Relaxed structures: Ge/Si0.03125Ge0.96875 on Si0.25Ge0.75(001)

Each layer is strained to the substrate's lattice, and an alloy is one quasirandom cell.

A superlattice of the two layers (Ge94Si2), relaxed in r2SCAN:
96
Lattice="7.9139 0 0 0 7.9139 0 0 0 34.1096" pbc="T T T"
Ge 0 0 0.718
Ge 3.957 0 0.717
Ge 0 3.957 0.717
Ge 3.957 3.957 0.705
Ge 1.979 0 2.139
Ge 5.935 0 2.139
Ge 1.981 3.957 2.135
Ge 5.933 3.957 2.135
Ge 1.979 1.979 3.56
Ge 5.935 1.979 3.56
Ge 1.979 5.935 3.56
Ge 5.935 5.935 3.56
Ge 0 1.979 4.982
Ge 3.957 1.979 4.984
Ge 0 5.935 4.982
Ge 3.957 5.935 4.984
Ge 0 0 6.405
Ge 3.957 0 6.406
Ge 0 3.957 6.406
Ge 3.957 3.957 6.406
Ge 1.979 0 7.829
Ge 5.935 0 7.829
Ge 1.979 3.957 7.828
Ge 5.935 3.957 7.828
Ge 1.979 1.979 9.252
Ge 5.935 1.979 9.251
Ge 1.979 5.935 9.252
Ge 5.935 5.935 9.251
Ge 0 1.979 10.674
Ge 3.957 1.98 10.676
Ge 0 5.935 10.674
Ge 3.957 5.934 10.676
Ge 0 0 12.095
Ge 3.957 0 12.097
Ge 0 3.957 12.098
Ge 3.957 3.957 12.104
Ge 1.977 0 13.519
Ge 5.937 0 13.519
Ge 1.974 3.957 13.526
Ge 5.94 3.957 13.526
Ge 1.973 1.974 14.947
Ge 5.941 1.974 14.947
Ge 1.973 5.94 14.947
Ge 5.941 5.94 14.947
Ge 0 1.953 16.383
Ge 3.957 1.977 16.36
Ge 3.957 5.937 16.36
Ge 0 5.962 16.383
Si 0 0 17.779
Ge 3.957 0 17.781
Ge 0 3.957 17.781
Ge 3.957 3.957 17.78
Ge 1.949 0 19.175
Ge 5.965 0 19.175
Ge 1.978 3.957 19.201
Ge 5.936 3.957 19.201
Ge 1.974 1.973 20.613
Ge 5.94 1.973 20.613
Ge 1.974 5.941 20.613
Ge 5.94 5.941 20.613
Ge 0 1.978 22.04
Ge 3.957 1.974 22.034
Ge 0 5.936 22.04
Ge 3.957 5.94 22.034
Ge 0 0 23.461
Ge 3.957 0 23.461
Ge 0 3.957 23.461
Ge 3.957 3.957 23.462
Ge 1.978 0 24.882
Ge 5.936 0 24.882
Ge 1.974 3.957 24.888
Ge 5.94 3.957 24.888
Ge 1.973 1.974 26.309
Ge 5.941 1.974 26.309
Ge 1.973 5.94 26.309
Ge 5.941 5.94 26.309
Ge 0 1.95 27.748
Ge 3.957 1.978 27.723
Ge 3.957 5.936 27.723
Ge 0 5.964 27.748
Si 0 0 29.144
Ge 3.957 0 29.144
Ge 0 3.957 29.144
Ge 3.957 3.957 29.144
Ge 1.95 0 30.54
Ge 5.964 0 30.54
Ge 1.978 3.957 30.565
Ge 5.936 3.957 30.566
Ge 1.973 1.973 31.978
Ge 5.94 1.973 31.978
Ge 1.973 5.941 31.978
Ge 5.94 5.941 31.978
Ge 0 1.978 33.406
Ge 3.957 1.971 33.396
Ge 0 5.936 33.406
Ge 3.957 5.943 33.396
